Relaxed surfaces of Sr3Te2Sb2MgCd (P2/m)

Miller indices refer to the conventional cell with roughly a = 8.2 Å, b = 4.7 Å, c = 15.8 Å, beta = 99.9°. A slab's termination, or an adsorbate's site, needn't be the most stable one. Unless it was free, the lattice is the bulk crystal's, which may come from another functional.

A (10-2) slab (4 Cd, 4 Mg, 8 Sb, 12 Sr and 8 Te atoms), relaxed in r2SCAN+rVV10 with the first 18 atoms held:
36
Lattice="4.7129 0 0 0 20.6528 0 0 0 26.1704" pbc="T T F"
Sb 2.356 8.175 10.815
Sr 0 10.579 11.056
Mg 0 6.59 11.163
Te 2.356 12.927 11.334
Sr 0 15.276 11.577
Te 2.356 17.625 11.82
Mg 0 3.31 11.991
Sr 0 19.973 12.098
Sb 2.356 1.725 12.339
Sb 0 5.539 13.832
Sr 2.356 7.92 14.175
Cd 2.356 3.944 14.303
Te 0 10.251 14.39
Sr 2.356 12.588 14.643
Te 0 14.924 14.896
Cd 2.356 0.579 14.982
Sr 2.356 17.256 15.111
Sb 0 19.636 15.454
Sb 0 10.957 7.619
Sr 2.356 13.298 8.067
Te 0 15.664 8.227
Cd 2.356 9.747 8.36
Sr 2.356 17.916 8.581
Te 0 20.287 8.719
Sr 2.356 1.862 9.043
Sb 0 4.278 9.234
Cd 2.356 5.761 9.341
Mg 0 1.395 16.891
Sb 2.356 2.856 17.03
Sr 0 5.316 17.109
Te 2.356 7.55 17.515
Sr 0 9.936 17.639
Te 2.356 12.19 17.996
Mg 0 18.201 17.983
Sr 0 14.567 18.168
Sb 2.356 16.93 18.491

A (113) slab (8 Cd, 8 Mg, 16 Sb, 24 Sr and 16 Te atoms), relaxed in r2SCAN+rVV10:
72
Lattice="9.419 0 0 -4.6766 20.6347 0 0 0 26.1888" pbc="T T F"
Sb -2.288 19.01 7.616
Sb 2.356 19.01 7.604
Sr 0.002 0.708 8.02
Sr 4.713 0.729 8.069
Te 2.358 3.082 8.224
Te 7.069 3.085 8.212
Mg 0.036 17.662 8.191
Cd 4.741 17.812 8.284
Sr 0.006 5.331 8.618
Sr 4.714 5.333 8.618
Te 2.352 7.695 8.695
Te 7.082 7.689 8.71
Sr 4.728 9.901 9.042
Sr -0.002 9.967 9.064
Sb -2.381 12.385 9.123
Sb 2.405 12.337 9.155
Mg 4.69 13.892 9.178
Cd 0.041 13.772 9.304
Sb 0 16.217 10.7
Sb 4.772 16.195 10.718
Sr -2.327 18.731 10.989
Sr 2.395 18.689 10.976
Mg -2.325 14.612 11.192
Te -0.004 0.37 11.336
Cd 2.388 14.709 11.265
Te 4.717 0.364 11.358
Sr 2.358 2.691 11.544
Sr 7.067 2.692 11.533
Cd -2.346 11.353 11.839
Te -0.003 5.052 11.886
Te 4.72 5.053 11.888
Mg 2.351 11.402 11.897
Sr 2.362 7.349 12.033
Sr 7.064 7.391 12.055
Sb 4.689 9.799 12.327
Sb 0.028 9.783 12.359
Sb -2.346 13.539 13.83
Sb 2.412 13.523 13.862
Sr 0.036 15.931 14.134
Sr 4.738 15.973 14.155
Mg 4.75 11.92 14.292
Cd 0.027 11.969 14.35
Te -2.315 18.27 14.303
Te 2.381 18.269 14.3
Sr -4.676 20.631 14.645
Sr 0.034 20.63 14.656
Te 7.06 2.323 14.831
Te 2.362 2.318 14.853
Cd 4.712 8.613 14.924
Mg 0.006 8.71 14.997
Sr 0.009 4.591 15.199
Sr 4.706 4.633 15.213
Sb 2.328 7.127 15.471
Sb 7.1 7.105 15.488
Cd 7.059 9.55 16.885
Mg 2.411 9.43 17.011
Sb 4.695 10.985 17.034
Sb 0.062 10.937 17.066
Sr -2.316 13.355 17.125
Sr 2.372 13.421 17.146
Te 0.019 15.633 17.479
Te 4.749 15.627 17.494
Sr -2.325 17.991 17.571
Sr 2.387 17.989 17.571
Cd 2.359 5.51 17.905
Mg 7.064 5.66 17.998
Te 0.031 20.237 17.977
Te 4.743 20.24 17.965
Sr 7.064 1.958 18.12
Sr 2.356 1.979 18.168
Sb -0.031 4.312 18.573
Sb 4.744 4.312 18.585

A (10-2) slab (8 Cd, 8 Mg, 16 Sb, 24 Sr and 16 Te atoms), relaxed in r2SCAN+rVV10:
72
Lattice="9.4258 0 0 0 20.6528 0 0 0 27.6631" pbc="T T F"
Sr 7.069 3.258 7.79
Te 4.716 5.202 7.851
Te 9.423 5.202 7.851
Sr 2.356 7.377 8.217
Sr 7.069 7.45 8.253
Sb 0.009 9.786 8.473
Sb 4.704 9.786 8.473
Cd 7.069 11.253 8.64
Cd 2.356 11.269 8.652
Sb 2.356 13.686 10.025
Sb 7.069 13.676 10.004
Sr 4.723 15.999 10.318
Sr 9.415 15.999 10.318
Te 7.069 18.354 10.444
Mg 0 12.106 10.491
Mg 4.713 12.106 10.491
Te 2.356 18.299 10.461
Te 7.069 2.27 10.834
Sr 0.058 20.593 10.886
Sr 4.655 20.593 10.886
Te 2.356 2.275 10.952
Sr 0.067 4.702 11.158
Sr 4.646 4.702 11.158
Mg 4.72 8.732 11.169
Mg 9.418 8.732 11.169
Sb 2.356 7.146 11.51
Sb 7.069 7.118 11.53
Sb 4.714 10.909 13.103
Sb 9.424 10.909 13.103
Sr 2.356 13.25 13.393
Sr 7.069 13.256 13.406
Cd 2.356 9.321 13.519
Cd 7.069 9.296 13.525
Te 0.007 15.631 13.565
Te 4.706 15.631 13.565
Sr 2.356 17.961 13.844
Sr 7.069 17.968 13.819
Cd 2.356 5.98 14.139
Cd 7.069 5.955 14.144
Te 4.72 20.297 14.098
Te 9.418 20.297 14.098
Sr 2.356 2.02 14.258
Sr 7.069 2.026 14.271
Sb 0.001 4.367 14.56
Sb 4.711 4.367 14.56
Sb 2.356 8.158 16.133
Sb 7.069 8.13 16.154
Mg 0.007 6.544 16.494
Mg 4.706 6.544 16.494
Sr 4.779 10.574 16.505
Sr 9.359 10.574 16.505
Te 7.069 13.001 16.711
Te 2.356 13.007 16.829
Sr 4.771 15.336 16.777
Sr 9.368 15.336 16.777
Mg 0 3.17 17.172
Mg 4.713 3.17 17.172
Te 2.356 17.575 17.219
Te 7.069 17.63 17.202
Sr 0.01 19.93 17.345
Sr 4.702 19.93 17.345
Sb 7.069 1.59 17.638
Sb 2.356 1.6 17.659
Cd 2.356 4.023 19.023
Cd 7.069 4.007 19.011
Sb 4.722 5.49 19.19
Sb 9.417 5.49 19.19
Sr 2.356 7.826 19.411
Sr 7.069 7.899 19.446
Te 0.003 10.074 19.813
Te 4.71 10.074 19.813
Sr 2.356 12.018 19.873

A (001) slab (2 Cd, 2 Mg, 4 Sb, 6 Sr and 4 Te atoms), relaxed in r2SCAN+rVV10:
18
Lattice="4.7129 0 0 0 8.1551 0 0 0 29.0077" pbc="T T F"
Mg 0 2.737 7.888
Cd 2.356 6.786 8.121
Sb 2.356 4.038 8.539
Sb 0 0.052 8.562
Sr 0 5.435 10.635
Sr 2.356 1.364 10.683
Te 0 2.726 12.586
Te 2.356 6.79 12.573
Sr 0 0 14.504
Sr 2.356 4.078 14.504
Te 2.356 1.365 16.435
Te 0 5.429 16.422
Sr 2.356 6.791 18.325
Sr 0 2.72 18.373
Sb 0 8.103 20.445
Sb 2.356 4.118 20.469
Cd 2.356 1.369 20.887
Mg 0 5.418 21.12

A (10-1) slab (8 Cd, 8 Mg, 16 Sb, 24 Sr and 16 Te atoms), relaxed in r2SCAN+rVV10:
72
Lattice="9.4258 0 0 0 16.4607 0 0 0 30.7863" pbc="T T F"
Sr 0 15.967 7.873
Te 2.358 14.067 8.274
Te 7.068 14.067 8.274
Sr 4.713 11.972 9
Sr 0 11.922 9.058
Cd 2.342 6.889 9.245
Cd 7.084 6.889 9.245
Sb 0 5.407 9.602
Sb 4.713 5.464 9.617
Sb 2.363 9.639 9.573
Sb 7.063 9.639 9.573
Sr 2.416 3.224 10.375
Sr 7.01 3.224 10.375
Mg 0 8.394 10.591
Mg 4.713 8.397 10.604
Te 0 0.964 10.731
Te 4.713 0.977 10.871
Sr 2.414 15.11 11.437
Sr 7.012 15.11 11.437
Te 4.713 12.837 12.187
Te 0 12.881 12.21
Mg 0 5.533 12.502
Mg 4.713 5.54 12.519
Sr 2.347 10.606 12.863
Sr 7.079 10.606 12.863
Sb 0 8.269 13.442
Sb 2.352 4.194 13.47
Sb 7.074 4.194 13.47
Sb 4.713 8.275 13.457
Sr 0 1.841 14.102
Sr 4.713 1.833 14.092
Cd 2.353 6.978 14.452
Cd 7.073 6.978 14.452
Te 2.346 16.025 14.693
Te 7.08 16.025 14.693
Sr 0 13.754 15.398
Sr 4.713 13.756 15.389
Te 2.367 11.484 16.093
Te 7.059 11.484 16.093
Cd 2.36 4.071 16.334
Cd 7.065 4.071 16.334
Sr 0 9.216 16.695
Sr 4.713 9.208 16.684
Sb 0 2.774 17.329
Sb 4.713 2.78 17.344
Sb 2.361 6.855 17.316
Sb 7.064 6.855 17.316
Sr 2.366 0.443 17.923
Sr 7.06 0.443 17.923
Mg 0 5.509 18.267
Mg 4.713 5.516 18.284
Te 4.713 14.629 18.576
Te 0 14.672 18.599
Sr 2.299 12.4 19.35
Sr 7.126 12.4 19.35
Te 0 10.072 19.915
Te 4.713 10.085 20.056
Mg 0 2.652 20.183
Mg 4.713 2.655 20.195
Sr 2.297 7.825 20.411
Sr 7.129 7.825 20.411
Sb 2.35 1.41 21.213
Sb 7.076 1.41 21.213
Sb 0 5.585 21.169
Sb 4.713 5.642 21.185
Cd 2.371 4.16 21.542
Cd 7.055 4.16 21.542
Sr 4.713 15.588 21.728
Sr 0 15.537 21.786
Te 2.355 13.443 22.512
Te 7.071 13.443 22.512
Sr 4.713 11.542 22.913
